Relaxed point defects in TeGaGe (R-3m)

Each is one defect in a periodic cell, named by the atoms that it adds and removes. Nearby atoms may have rearranged, and its site needn't be the most stable one. Unless it was free, the lattice is the bulk crystal's, which may come from another functional.

One interstitial Ga atom (Ga17Ge16Te16, charge -2, atomic moments summing to 0.6 μB), loosely relaxed in r2SCAN+rVV10:
49
Lattice="2.0248 -10.5213 0 -10.1241 -3.5071 0 0 -4.6761 -11.6913" pbc="T T T"
Ge -6.085 -10.498 -11.456
Ge -4.041 -7.033 -11.454
Ge 0.031 -14.063 -11.366
Ge -4.029 -13.988 -11.356
Ge -2.094 -10.417 -11.396
Ge -6.061 -17.519 -11.344
Ge 0.043 -7.004 -11.343
Ge -7.969 -14.03 -11.236
Ga -6.095 -10.581 -9.033
Ga -1.99 -10.502 -8.997
Ga -4.065 -7.067 -9.026
Ga -4.01 -14.017 -8.915
Ga 0.019 -13.958 -8.925
Ga -8.103 -7.014 -8.906
Ga 0.012 -7.003 -8.909
Ga -8.014 -14.092 -8.802
Ga 0.031 -11.601 -8.366
Te -4.079 -11.639 -7.755
Te -6.057 -8.246 -7.755
Te -4.01 -4.765 -7.775
Te -8.076 -11.682 -7.684
Te -2.036 -8.161 -7.71
Te 0.011 -4.67 -7.658
Te -5.957 -15.228 -7.597
Te -1.125 -12.348 -6.234
Te -4.053 -13.937 -4.281
Te -8.11 -14.009 -4.226
Te -6.082 -10.494 -4.198
Te -4.021 -7 -4.237
Te -8.09 -6.986 -4.123
Te 0.042 -6.984 -4.103
Te -2.012 -10.402 -3.967
Te -1.858 -3.624 -4.009
Ga -4.083 -4.652 -3.019
Ga -8.073 -4.601 -2.956
Ga -8.064 -11.696 -2.877
Ga -4.08 -11.66 -2.895
Ga 0.067 -11.735 -2.898
Ga -6.024 -8.155 -2.942
Ga -2.02 -8.026 -2.787
Ga 0.123 -4.735 -2.69
Ge -4.092 -4.655 -0.627
Ge -4.053 -11.655 -0.465
Ge -6.049 -8.165 -0.523
Ge -8.101 -4.631 -0.521
Ge -1.989 -1.19 -0.491
Ge -8.085 -11.665 -0.439
Ge -1.993 -8.112 -0.382
Ge 0.089 -4.707 -0.3

One interstitial Ge atom (Ga16Ge17Te16, charge -2), loosely relaxed in r2SCAN+rVV10:
49
Lattice="2.0248 -10.5213 0 -10.1241 -3.5071 0 0 -4.6761 -11.6913" pbc="T T T"
Ge -4.044 -7.091 -11.489
Ge -8.101 -14.014 -11.379
Ge -4.132 -13.91 -11.405
Ge -6.069 -10.527 -11.411
Ge -6.062 -17.483 -11.317
Ge 0.141 -14.015 -11.284
Ge -2.008 -10.484 -11.345
Ge 0 -6.988 -11.295
Ga -3.975 -6.956 -9.091
Ga -4.007 -13.932 -9.015
Ga -6.047 -10.481 -8.971
Ga -8.041 -14.085 -8.94
Ga 0.142 -14.01 -8.861
Ga -1.998 -10.445 -8.905
Ga -8.042 -6.965 -8.87
Ga 0.003 -6.992 -8.862
Ge -1.946 -15.126 -8.634
Te -5.986 -15.128 -7.651
Te -8.048 -11.705 -7.721
Te 0.028 -11.653 -7.657
Te -4.007 -11.647 -7.671
Te -5.952 -8.145 -7.731
Te -2.041 -8.116 -7.631
Te 0.107 -4.667 -7.564
Te -4.833 -5.127 -6.306
Te -6.092 -10.478 -4.27
Te -8.137 -14.002 -4.192
Te -8.125 -6.896 -4.238
Te -2.052 -3.481 -4.208
Te -2.019 -10.491 -4.09
Te -0.025 -6.965 -4.102
Te -3.958 -7.164 -4.037
Te -4.141 -13.877 -3.946
Ga -8.066 -11.649 -2.956
Ga -6.155 -8.171 -2.984
Ga -4.057 -4.726 -2.979
Ga 0.01 -11.687 -2.873
Ga 0.005 -4.584 -2.905
Ga -4.107 -11.53 -2.789
Ga -8.176 -4.617 -2.831
Ga -1.959 -8.223 -2.695
Ge -6.153 -8.141 -0.593
Ge -4.044 -4.732 -0.576
Ge -8.061 -11.651 -0.535
Ge 0.006 -4.627 -0.463
Ge -4.043 -11.605 -0.391
Ge -8.12 -4.634 -0.409
Ge -2.016 -1.147 -0.444
Ge -1.951 -8.189 -0.296

One interstitial Ge atom (Ga16Ge17Te16, charge -4), relaxed in r2SCAN+rVV10:
49
Lattice="2.0248 -10.5213 0 -10.1241 -3.5071 0 0 -4.6761 -11.6913" pbc="T T T"
Ge -8.128 -13.958 -11.478
Ge -6.048 -10.552 -11.366
Ge -6.081 -17.464 -11.328
Ge 0.138 -13.993 -11.275
Ge -4.049 -6.964 -11.307
Ge 0.012 -6.971 -11.303
Ge -4.052 -13.965 -11.174
Ge -2.022 -10.503 -11.17
Ga -8.059 -14.098 -9.059
Ga -0.002 -14.089 -8.868
Ga -6.037 -10.466 -8.924
Ga -8.098 -6.967 -8.88
Ga -4.054 -6.954 -8.861
Ga 0.012 -6.991 -8.866
Ga -4.117 -13.863 -8.759
Ga -2.033 -10.511 -8.747
Te -8.075 -11.75 -7.729
Te -6.098 -15.169 -7.552
Te 0.062 -11.7 -7.631
Te -2.015 -8.118 -7.566
Te 0.058 -4.676 -7.553
Te -6.056 -8.11 -7.547
Te -4.114 -4.647 -7.512
Te -4.047 -11.574 -7.412
Ge -6.079 -5.821 -5.857
Te -6.072 -10.532 -4.323
Te -8.116 -14.015 -4.157
Te -4.083 -14.046 -4.214
Te -8.066 -6.979 -4.167
Te -4.048 -6.972 -4.165
Te -2.084 -3.428 -4.159
Te -0.086 -6.93 -4.063
Te -2.057 -10.38 -4.001
Ga -8.082 -11.611 -2.992
Ga -0.023 -11.621 -2.853
Ga -6.022 -8.27 -2.934
Ga -8.096 -4.645 -2.859
Ga -4.071 -4.643 -2.852
Ga -4.095 -11.689 -2.817
Ga -0.029 -4.55 -2.835
Ga -2.098 -8.052 -2.642
Ge -8.083 -11.624 -0.571
Ge -6.036 -8.174 -0.518
Ge -4.055 -11.57 -0.369
Ge -4.023 -4.652 -0.402
Ge -8.082 -4.632 -0.412
Ge -0.1 -4.625 -0.429
Ge -2.019 -1.12 -0.415
Ge -1.966 -8.179 -0.227

One interstitial Ge atom (Ga16Ge17Te16, charge -1, atomic moments summing to 0.6 μB), loosely relaxed in r2SCAN+rVV10:
49
Lattice="2.0248 -10.5213 0 -10.1241 -3.5071 0 0 -4.6761 -11.6913" pbc="T T T"
Ge -4.024 -7.055 -11.457
Ge -8.099 -14.012 -11.373
Ge -4.113 -13.924 -11.44
Ge -6.07 -10.506 -11.4
Ge -6.062 -17.483 -11.342
Ge 0.134 -13.999 -11.305
Ge -1.987 -10.492 -11.342
Ge 0.009 -6.988 -11.311
Ga -4.074 -13.964 -9.036
Ga -6.069 -10.509 -8.964
Ga -4.031 -6.982 -9.05
Ga -8.086 -14.057 -8.937
Ga 0.108 -14 -8.882
Ga -1.998 -10.471 -8.907
Ga -8.068 -6.984 -8.896
Ga -0.002 -6.995 -8.879
Ge -1.991 -15.12 -8.613
Te -6.046 -15.148 -7.679
Te -8.072 -11.697 -7.696
Te -4.026 -11.67 -7.697
Te -6.007 -8.182 -7.723
Te -2.049 -8.131 -7.658
Te 0.018 -11.669 -7.641
Te 0.068 -4.668 -7.596
Te -4.776 -5.093 -6.255
Te -8.125 -13.996 -4.192
Te -6.066 -10.473 -4.246
Te -8.119 -6.903 -4.238
Te -2.028 -3.476 -4.175
Te -2.005 -10.478 -4.12
Te 0.008 -6.962 -4.139
Te -3.962 -7.133 -3.974
Te -4.091 -13.904 -3.94
Ga -8.053 -11.648 -2.959
Ga -6.167 -8.165 -2.958
Ga 0.016 -11.675 -2.876
Ga -4.012 -4.701 -2.902
Ga -8.167 -4.63 -2.852
Ga 0.023 -4.601 -2.906
Ga -4.07 -11.516 -2.816
Ga -1.9 -8.215 -2.743
Ge -6.147 -8.133 -0.561
Ge -8.06 -11.643 -0.538
Ge -4.026 -4.71 -0.506
Ge 0.018 -4.629 -0.468
Ge -4.036 -11.622 -0.41
Ge -8.115 -4.631 -0.425
Ge -2.001 -1.133 -0.447
Ge -1.954 -8.183 -0.34

One interstitial Ge atom (Ga16Ge17Te16, charge -3, atomic moments summing to 0.5 μB), relaxed in r2SCAN+rVV10:
49
Lattice="2.0248 -10.5213 0 -10.1241 -3.5071 0 0 -4.6761 -11.6913" pbc="T T T"
Ge -8.127 -13.975 -11.447
Ge -6.053 -10.557 -11.362
Ge -6.075 -17.477 -11.301
Ge 0.085 -14 -11.281
Ge -4.063 -6.979 -11.306
Ge 0.012 -6.967 -11.301
Ge -4.056 -13.949 -11.196
Ge -2.025 -10.482 -11.216
Ga -8.065 -14.059 -9.031
Ga 0.047 -14.066 -8.861
Ga -6.063 -10.468 -8.92
Ga -8.094 -6.964 -8.854
Ga -4.056 -6.972 -8.864
Ga 0.018 -6.99 -8.864
Ga -4.102 -13.86 -8.781
Ga -2.032 -10.502 -8.79
Te -8.08 -11.737 -7.7
Te 0.055 -11.688 -7.656
Te -6.084 -15.153 -7.56
Te -2.01 -8.125 -7.588
Te -4.089 -4.638 -7.566
Te -4.047 -11.567 -7.456
Te -6.054 -8.121 -7.541
Te 0.065 -4.677 -7.538
Ge -6.075 -5.81 -5.86
Te -6.08 -10.557 -4.269
Te -4.076 -14.017 -4.191
Te -4.049 -6.984 -4.165
Te -2.086 -3.431 -4.169
Te -8.12 -14.014 -4.127
Te -8.071 -6.972 -4.148
Te -0.065 -6.94 -4.056
Te -2.055 -10.396 -4.021
Ga -8.095 -11.628 -2.94
Ga -0.029 -11.631 -2.85
Ga -6.029 -8.269 -2.933
Ga -4.068 -4.65 -2.87
Ga -8.09 -4.638 -2.853
Ga -4.075 -11.67 -2.803
Ga -0.045 -4.566 -2.85
Ga -2.075 -8.078 -2.683
Ge -8.089 -11.647 -0.513
Ge -6.049 -8.181 -0.517
Ge -4.064 -11.571 -0.357
Ge -4.044 -4.65 -0.421
Ge -8.08 -4.628 -0.411
Ge -0.066 -4.62 -0.43
Ge -2.031 -1.13 -0.413
Ge -1.979 -8.157 -0.269

One interstitial Te atom (Ga16Ge16Te17, charge +2), loosely relaxed in r2SCAN+rVV10:
49
Lattice="2.0248 -10.5213 0 -10.1241 -3.5071 0 0 -4.6761 -11.6913" pbc="T T T"
Ge -4.275 -13.956 -11.579
Ge -6.117 -17.542 -11.322
Ge -8.158 -14.004 -11.305
Ge -6.108 -10.515 -11.346
Ge -2.052 -10.496 -11.322
Ge -0.012 -7 -11.323
Ge -4.079 -6.959 -11.244
Te -1.582 -14.234 -9.549
Ga -4.371 -13.772 -9.162
Ga -8.05 -14.094 -8.85
Ga -1.979 -10.673 -8.871
Ga -6.08 -10.582 -8.914
Ga -0.028 -7.095 -8.885
Ga -8.053 -7.026 -8.898
Ga -3.948 -7.106 -8.778
Te -6.04 -8.273 -7.661
Te -5.954 -15.229 -7.627
Te -8.071 -11.739 -7.64
Te -4.048 -11.724 -7.58
Te -1.953 -8.327 -7.587
Ga 0.066 -14.082 -7.469
Te 0.255 -4.839 -7.46
Te 0.067 -11.493 -7.314
Te -4.04 -5.129 -6.913
Te -8.165 -6.901 -4.256
Te -6.05 -10.482 -4.163
Te -2.043 -10.519 -4.172
Te 0.046 -6.972 -4.168
Te -8.054 -13.965 -4.139
Te -4.06 -13.976 -4.1
Te -4.04 -6.902 -4.131
Te -1.995 -3.492 -4.124
Ga 0.041 -11.655 -2.971
Ga -1.987 -8.161 -3.03
Ga -6.189 -8.106 -3.034
Ga -8.065 -11.642 -2.893
Ga -8.092 -4.642 -2.852
Ga 0.055 -4.645 -2.879
Ga -4.043 -11.653 -2.847
Ga -4.054 -4.566 -2.814
Ge -6.264 -8.09 -0.616
Ge -2.191 -8.099 -0.565
Ge -2.054 -1.273 -0.546
Ge -4.104 -11.675 -0.42
Ge -8.106 -11.638 -0.435
Ge -8.132 -4.661 -0.426
Ge -0.04 -4.651 -0.432
Ge -4.096 -4.625 -0.374
Ge -0.064 -9.402 -0.13

One interstitial Te atom (Ga16Ge16Te17, charge +4), relaxed in r2SCAN+rVV10:
49
Lattice="2.0248 -10.5213 0 -10.1241 -3.5071 0 0 -4.6761 -11.6913" pbc="T T T"
Ge -2.016 -10.534 -11.395
Ge -6.101 -17.532 -11.252
Ge -8.102 -14.056 -11.346
Ge -4.078 -14.036 -11.343
Ge 0.042 -14.026 -11.333
Ge -6.079 -10.548 -11.285
Ge -4.059 -6.965 -11.306
Ge 0.01 -7.024 -11.261
Ga -1.978 -10.553 -8.963
Ga -4.096 -14.114 -8.925
Ga 0.083 -14.098 -8.914
Ga -7.946 -13.955 -8.894
Ga -4.063 -7.219 -8.87
Ga -6.255 -10.442 -8.843
Ga -8.159 -7.038 -8.808
Ga 0.005 -7.047 -8.807
Te -4.045 -11.724 -7.751
Te 0.065 -11.72 -7.731
Te -4.033 -4.729 -7.719
Te -6.057 -15.222 -7.552
Te -2.023 -8.278 -7.604
Te -8.104 -11.732 -7.516
Te -6.098 -8.189 -7.535
Te -0.017 -4.727 -7.522
Te -2.018 -12.862 -5.84
Te -6.066 -10.463 -4.173
Te -8.094 -6.972 -4.174
Te 0.024 -7.009 -4.164
Te -8.128 -14.012 -4.138
Te -4.053 -6.922 -4.091
Te -4.119 -14.004 -3.962
Te -2.054 -10.471 -3.964
Te -2.028 -3.479 -3.935
Ga -8.046 -11.669 -2.891
Ga -6.077 -8.148 -2.881
Ga -4.152 -11.624 -2.778
Ga 0.036 -11.612 -2.76
Ga -2.009 -7.974 -2.823
Ga -8.26 -4.752 -2.793
Ga 0.19 -4.763 -2.845
Ga -4.102 -4.649 -2.728
Ge -8.085 -11.695 -0.446
Ge -4.1 -11.695 -0.358
Ge -6.089 -8.177 -0.426
Ge -2.024 -8.236 -0.388
Ge -0.001 -4.653 -0.403
Ge -8.102 -4.652 -0.343
Ge -4.065 -4.668 -0.297
Ge -2.001 -1.165 -0.343

One interstitial Te atom (Ga16Ge16Te17, charge -2), relaxed in r2SCAN+rVV10:
49
Lattice="2.0248 -10.5213 0 -10.1241 -3.5071 0 0 -4.6761 -11.6913" pbc="T T T"
Ge -6.022 -17.557 -11.342
Ge -3.965 -13.965 -11.341
Ge 0.047 -14.042 -11.256
Ge 0.006 -7.097 -11.342
Ge -8.058 -14.068 -11.238
Ge -6.059 -10.582 -11.202
Ge -3.997 -6.998 -11.24
Te -1.07 -11.087 -9.499
Ga -3.357 -9.821 -9.107
Ga -3.947 -13.859 -8.885
Ga -0.1 -7.227 -8.897
Ga -8.096 -7.043 -8.913
Ga -8.186 -14.19 -8.761
Ga 0.053 -13.939 -8.771
Ga -4.039 -6.928 -8.78
Ga -6.137 -10.628 -8.743
Te -5.9 -15.228 -7.738
Te 0.086 -4.852 -7.746
Te -8.221 -11.821 -7.59
Te -6.091 -8.197 -7.627
Te -4.038 -4.552 -7.588
Te -2.094 -7.97 -7.362
Te -4.294 -11.807 -7.284
Te 0.612 -12.104 -6.965
Te -1.96 -10.641 -4.282
Te -7.956 -6.958 -4.282
Te 0.113 -7.052 -4.215
Te -8.003 -14.017 -4.053
Te -4.009 -14.012 -4.126
Te -6.02 -10.504 -4.063
Te -4.011 -7.014 -4.115
Te -1.966 -3.565 -4.063
Ga -1.934 -8.303 -3.06
Ga 0.193 -4.672 -3.032
Ga 0.05 -11.705 -2.87
Ga -8.045 -11.675 -2.813
Ga -3.947 -11.678 -2.839
Ga -6.038 -8.149 -2.843
Ga -8.005 -4.716 -2.829
Ga -4.058 -4.682 -2.758
Ge -1.936 -8.302 -0.658
Ge 0.175 -4.673 -0.637
Ge -8.07 -11.705 -0.399
Ge -3.989 -11.664 -0.391
Ge -6.056 -8.198 -0.407
Ge -8.068 -4.728 -0.382
Ge -1.993 -1.174 -0.422
Ge -4.069 -4.676 -0.3
Ge -1.889 -5.895 -0.206

One interstitial Te atom (Ga16Ge16Te17, charge -4), loosely relaxed in r2SCAN+rVV10:
49
Lattice="2.0248 -10.5213 0 -10.1241 -3.5071 0 0 -4.6761 -11.6913" pbc="T T T"
Ge -8.165 -13.913 -11.536
Ge -6.074 -17.563 -11.431
Ge 0.078 -13.968 -11.355
Ge -6.065 -10.634 -11.414
Ge -2.041 -10.549 -11.27
Ge -4.031 -6.978 -11.303
Ge -0.015 -7.033 -11.312
Ge -4.142 -13.968 -10.635
Ga -8.387 -14.019 -9.146
Ga 0.355 -14.06 -8.97
Ga -6.008 -10.617 -8.98
Ga -8.002 -7.039 -9.028
Ga -3.825 -7.059 -8.886
Ga 0.028 -7.055 -8.874
Ga -2.078 -10.649 -8.841
Ga -3.62 -14.286 -8.211
Te -6.368 -15.164 -8.099
Te -5.949 -8.211 -7.797
Te -8.057 -11.777 -7.717
Te -0.024 -11.785 -7.645
Te -1.89 -8.335 -7.576
Te 0.279 -4.734 -7.627
Te -3.228 -4.937 -7.482
Te -4.06 -11.647 -7.438
Te -5.99 -5.386 -6.044
Te -8.285 -6.74 -4.511
Te -8.198 -13.926 -4.171
Te -6.138 -10.373 -4.175
Te -2.172 -3.376 -4.171
Te -2.127 -10.386 -3.97
Te -4.103 -6.943 -3.97
Te -0.169 -6.925 -4.029
Te -4.146 -13.679 -3.761
Ga -8.15 -11.56 -2.958
Ga -0.015 -4.471 -2.974
Ga -6.446 -7.976 -2.913
Ga -8.203 -4.628 -2.908
Ga -0.054 -11.612 -2.847
Ga -4.097 -4.571 -2.798
Ga -2.165 -8.107 -2.585
Ga -4.193 -11.32 -2.541
Ge -0.137 -4.634 -0.562
Ge -8.086 -11.617 -0.538
Ge -5.94 -8.305 -0.54
Ge -8.112 -4.742 -0.476
Ge -4.06 -4.665 -0.38
Ge -2.008 -1.122 -0.415
Ge -2.133 -8.265 -0.16
Ge -4.061 -11.497 -0.132

One interstitial Te atom (Ga16Ge16Te17, charge -1, atomic moments summing to 0.6 μB), loosely relaxed in r2SCAN+rVV10:
49
Lattice="2.0248 -10.5213 0 -10.1241 -3.5071 0 0 -4.6761 -11.6913" pbc="T T T"
Ge -6.019 -17.567 -11.324
Ge -3.984 -13.982 -11.311
Ge 0.061 -14.037 -11.258
Ge -0.003 -7.089 -11.318
Ge -3.994 -7.004 -11.251
Ge -8.068 -14.068 -11.247
Ge -6.037 -10.56 -11.248
Te -1.058 -11.126 -9.447
Ga -3.252 -9.925 -9.013
Ga -3.934 -13.912 -8.862
Ga -0.077 -7.25 -8.882
Ga -8.069 -7.081 -8.902
Ga -8.071 -14.176 -8.775
Ga 0.109 -14.05 -8.777
Ga -6.08 -10.602 -8.792
Ga -4.037 -6.982 -8.796
Te -5.87 -15.268 -7.699
Te 0.118 -4.889 -7.697
Te -8.159 -11.814 -7.609
Te -6.075 -8.214 -7.592
Te -4.009 -4.604 -7.587
Te -2.093 -8.024 -7.361
Te -4.305 -11.829 -7.274
Te 0.558 -12.051 -7.072
Te -1.984 -10.593 -4.257
Te -7.983 -6.944 -4.26
Te -4.062 -13.97 -4.156
Te 0.094 -7.034 -4.201
Te -8.03 -14.011 -4.073
Te -6.041 -10.482 -4.065
Te -4.03 -6.981 -4.121
Te -1.98 -3.519 -4.087
Ga -1.96 -8.251 -3.019
Ga 0.16 -4.648 -3.011
Ga 0.025 -11.671 -2.862
Ga -4.086 -4.623 -2.864
Ga -8.052 -11.672 -2.82
Ga -3.971 -11.656 -2.832
Ga -6.053 -8.132 -2.835
Ga -8.037 -4.695 -2.829
Ge -1.953 -8.292 -0.61
Ge 0.142 -4.671 -0.609
Ge -8.053 -11.706 -0.408
Ge -3.991 -11.671 -0.39
Ge -6.058 -8.197 -0.405
Ge -8.074 -4.731 -0.387
Ge -4.091 -4.637 -0.44
Ge -1.991 -1.167 -0.426
Ge -1.953 -5.867 -0.202

Ga in place of one Ge atom (Ga17Ge15Te16, charge -3), relaxed in r2SCAN+rVV10:
48
Lattice="2.0248 -10.5213 0 -10.1241 -3.5071 0 0 -4.6761 -11.6913" pbc="T T T"
Ge -8.059 -14.053 -11.384
Ge -2.076 -10.546 -11.38
Ge -0.002 -6.981 -11.378
Ge -6.046 -17.556 -11.287
Ge -4.025 -14.052 -11.283
Ge -0.005 -14 -11.307
Ge -6.114 -10.539 -11.308
Ge -4.026 -7.038 -11.308
Ga -0.016 -9.363 -10.84
Ga -8.188 -14.015 -8.915
Ga 0.006 -14.041 -8.855
Ga -6.088 -10.585 -8.857
Ga -2.004 -10.523 -8.914
Ga -4.047 -7.062 -8.863
Ga -0.03 -7.08 -8.908
Ga -4.095 -14.066 -8.836
Ga -8.125 -7.025 -8.837
Te -4.088 -11.746 -7.551
Te -6.078 -8.231 -7.599
Te -4.049 -4.71 -7.603
Te -6.077 -15.237 -7.545
Te -8.104 -11.69 -7.545
Te -0.029 -11.746 -7.534
Te -2.054 -8.204 -7.537
Te -0.005 -4.662 -7.548
Te -4.035 -13.959 -4.165
Te -2.036 -10.49 -4.152
Te -8.1 -14.019 -4.117
Te -6.072 -10.481 -4.071
Te -8.088 -6.973 -4.093
Te -4.026 -6.977 -4.133
Te -1.953 -3.516 -4.055
Te 0.007 -6.943 -4.046
Ga -8.131 -11.678 -2.853
Ga -0.019 -11.704 -2.873
Ga -1.974 -8.159 -2.869
Ga -6.066 -8.096 -2.854
Ga -8.046 -4.663 -2.884
Ga -4.024 -4.612 -2.879
Ga -4.026 -11.657 -2.834
Ga 0.07 -4.612 -2.146
Ge -8.065 -11.714 -0.422
Ge -4.038 -11.701 -0.383
Ge -6.036 -8.208 -0.425
Ge -2.051 -8.197 -0.437
Ge -8.105 -4.651 -0.444
Ge -4.111 -4.695 -0.439
Ge -2.035 -1.123 -0.431

Ga in place of one Te atom (Ga17Ge16Te15, charge -3), loosely relaxed in r2SCAN+rVV10:
48
Lattice="2.0248 -10.5213 0 -10.1241 -3.5071 0 0 -4.6761 -11.6913" pbc="T T T"
Ge -8.119 -14.054 -11.308
Ge -4.044 -14.02 -11.34
Ge -6.097 -10.508 -11.308
Ge -2.019 -10.535 -11.331
Ge -4.032 -6.999 -11.306
Ge -6.109 -17.52 -11.184
Ge 0.029 -14.04 -11.152
Ge -0.001 -7.028 -11.207
Ga -8.102 -14.052 -8.859
Ga -4.054 -14.086 -8.903
Ga -6.094 -10.526 -8.864
Ga -1.994 -10.541 -8.894
Ga -4.051 -7.05 -8.864
Ga 0.426 -14.305 -8.681
Ga -8.548 -7.263 -8.698
Ga -0.031 -6.612 -8.734
Te -6.064 -15.239 -7.673
Te -8.116 -11.709 -7.684
Te -4.036 -11.725 -7.676
Te -0.001 -11.737 -7.665
Te -6.092 -8.189 -7.68
Te -2.007 -8.222 -7.679
Te -4.035 -4.69 -7.692
Ga 0.018 -4.79 -7.037
Te 0.002 -6.968 -4.256
Te -8.093 -6.963 -4.15
Te -8.102 -14.007 -4.133
Te -4.055 -13.988 -4.121
Te -6.073 -10.495 -4.113
Te -2.012 -10.494 -4.141
Te -4.05 -6.995 -4.11
Te -2.034 -3.468 -4.137
Ga -8.135 -11.66 -2.858
Ga -1.956 -8.151 -2.86
Ga 0.013 -4.662 -2.887
Ga -4.047 -4.647 -2.852
Ga -4.033 -11.65 -2.826
Ga 0.009 -11.658 -2.824
Ga -6.087 -8.149 -2.848
Ga -8.095 -4.645 -2.818
Ge -8.12 -11.716 -0.421
Ge -4.08 -11.704 -0.392
Ge -6.102 -8.176 -0.416
Ge -1.969 -8.21 -0.405
Ge -4.06 -4.667 -0.418
Ge -0.005 -4.657 -0.435
Ge -8.146 -4.641 -0.388
Ge -1.996 -1.144 -0.393

Ga in place of one Te atom (Ga17Ge16Te15, charge -2, atomic moments summing to 0.5 μB), loosely relaxed in r2SCAN+rVV10:
48
Lattice="2.0248 -10.5213 0 -10.1241 -3.5071 0 0 -4.6761 -11.6913" pbc="T T T"
Ge -8.114 -14.049 -11.308
Ge -4.047 -14.018 -11.342
Ge -6.088 -10.512 -11.301
Ge -2.024 -10.529 -11.333
Ge -4.034 -7.003 -11.297
Ge -6.071 -17.524 -11.204
Ge -0.005 -14.029 -11.207
Ge -0.002 -7.026 -11.176
Ga -8.099 -14.079 -8.867
Ga -4.06 -14.068 -8.912
Ga -2.025 -10.554 -8.902
Ga -6.088 -10.536 -8.86
Ga -4.031 -7.044 -8.858
Ga 0.179 -14.171 -8.733
Ga -8.279 -7.144 -8.73
Ga -0.004 -6.866 -8.686
Te -4.041 -11.734 -7.654
Te -6.047 -15.218 -7.646
Te -8.072 -11.762 -7.629
Te -0.022 -11.705 -7.643
Te -2.026 -8.261 -7.631
Te -6.04 -8.208 -7.63
Te -4.086 -4.695 -7.648
Ga 0.014 -4.721 -7.618
Te 0.01 -6.983 -4.166
Te -8.093 -14.007 -4.1
Te -4.067 -13.99 -4.095
Te -6.069 -10.487 -4.097
Te -2.017 -10.497 -4.12
Te -8.118 -6.966 -4.127
Te -4.063 -6.98 -4.124
Te -2.026 -3.474 -4.132
Ga -2.007 -8.147 -2.868
Ga -8.102 -11.665 -2.829
Ga -4.031 -11.652 -2.82
Ga 0.011 -11.663 -2.814
Ga -6.087 -8.138 -2.847
Ga 0.001 -4.658 -2.849
Ga -8.099 -4.649 -2.789
Ga -4.05 -4.643 -2.848
Ge -8.11 -11.716 -0.394
Ge -4.062 -11.692 -0.394
Ge -6.097 -8.173 -0.413
Ge -2.004 -8.19 -0.432
Ge -8.14 -4.655 -0.355
Ge -4.059 -4.665 -0.412
Ge -0.007 -4.652 -0.407
Ge -1.999 -1.155 -0.375

Ge in place of one Ga atom (Ga15Ge17Te16, charge -1), relaxed in r2SCAN+rVV10:
48
Lattice="2.0248 -10.5213 0 -10.1241 -3.5071 0 0 -4.6761 -11.6913" pbc="T T T"
Ge -6.065 -17.525 -11.286
Ge -8.065 -14.022 -11.284
Ge -4.034 -14.014 -11.297
Ge 0.006 -14.026 -11.297
Ge -6.065 -10.513 -11.301
Ge -4.045 -7.022 -11.296
Ge 0.024 -6.993 -11.299
Ge -2.003 -10.517 -11.204
Ga -8.086 -14.037 -8.85
Ga -4.055 -14.031 -8.856
Ga -0.007 -14.043 -8.858
Ga -6.076 -10.532 -8.864
Ga -8.104 -7.031 -8.85
Ga -4.061 -7.047 -8.859
Ga -0.006 -7.035 -8.866
Ga -2.039 -10.564 -8.78
Te -6.062 -15.219 -7.575
Te -8.099 -11.7 -7.582
Te 0.022 -11.716 -7.56
Te -6.075 -8.207 -7.576
Te -2.023 -8.193 -7.572
Te -4.048 -4.702 -7.594
Te 0.001 -4.698 -7.591
Te -4.08 -11.718 -7.538
Te 0.017 -7.041 -4.173
Te -1.99 -3.433 -4.205
Te -8.099 -13.982 -4.068
Te -4.086 -14.015 -4.092
Te -2.048 -10.561 -4.095
Te -6.08 -10.462 -4.07
Te -4.067 -7.007 -4.144
Te -8.202 -7.031 -4.01
Ga -2.027 -8.179 -2.888
Ga -6.15 -8.08 -2.866
Ga -8.093 -4.738 -2.861
Ga -4.008 -4.655 -2.892
Ga -4.069 -11.696 -2.839
Ga 0.019 -11.687 -2.845
Ga -8.103 -11.636 -2.83
Ge -1.213 -5.348 -2.413
Ge -8.097 -11.675 -0.395
Ge -4.048 -11.676 -0.401
Ge -6.056 -8.168 -0.425
Ge -2.015 -8.155 -0.417
Ge -4.025 -4.68 -0.416
Ge 0.032 -4.655 -0.382
Ge -8.088 -4.649 -0.418
Ge -2.023 -1.168 -0.403

Ge in place of one Ga atom (Ga15Ge17Te16, charge -3), loosely relaxed in r2SCAN+rVV10:
48
Lattice="2.0248 -10.5213 0 -10.1241 -3.5071 0 0 -4.6761 -11.6913" pbc="T T T"
Ge 0.003 -14.087 -11.365
Ge -6.044 -17.556 -11.289
Ge -4.039 -14.026 -11.269
Ge -2.035 -10.497 -11.263
Ge -4.027 -7.064 -11.313
Ge 0.022 -7.087 -11.289
Ge -8.022 -14.033 -11.214
Ge -6.043 -10.53 -11.226
Ga -0.01 -14.06 -8.92
Ga -2.141 -10.534 -8.855
Ga -0.014 -7.065 -8.862
Ga -8.089 -7.029 -8.858
Ga -4.041 -7.047 -8.883
Ga -4.082 -14.063 -8.818
Ga -8.011 -14.022 -8.815
Ga -6.095 -10.603 -8.791
Te -0.011 -11.672 -7.736
Te -6.059 -8.214 -7.599
Te -2.033 -8.195 -7.56
Te -4.038 -4.705 -7.605
Te 0.007 -4.689 -7.625
Te -6.042 -15.267 -7.481
Te -4.097 -11.779 -7.46
Te -8.149 -11.726 -7.489
Te -2.245 -3.067 -4.794
Te -4.061 -7.039 -4.163
Te -2.034 -10.454 -4.078
Te -3.924 -14.055 -3.992
Te -8.049 -13.95 -4.023
Te -6.065 -10.453 -4.018
Te -8.161 -6.975 -4.015
Te -0.047 -6.95 -4.016
Ga 0.019 -11.748 -2.978
Ga -3.382 -4.769 -2.877
Ga -4.007 -11.718 -2.848
Ga -8.099 -11.609 -2.794
Ga -6.115 -8.051 -2.846
Ga -2.07 -8.145 -2.834
Ga -7.987 -4.672 -2.828
Ge -0.776 -4.631 -2.773
Ge -4.079 -4.697 -0.491
Ge -2.002 -1.253 -0.486
Ge -8.081 -11.682 -0.359
Ge -4.024 -11.685 -0.401
Ge -6.053 -8.162 -0.404
Ge -2.032 -8.15 -0.393
Ge 0.048 -4.766 -0.373
Ge -8.087 -4.712 -0.376
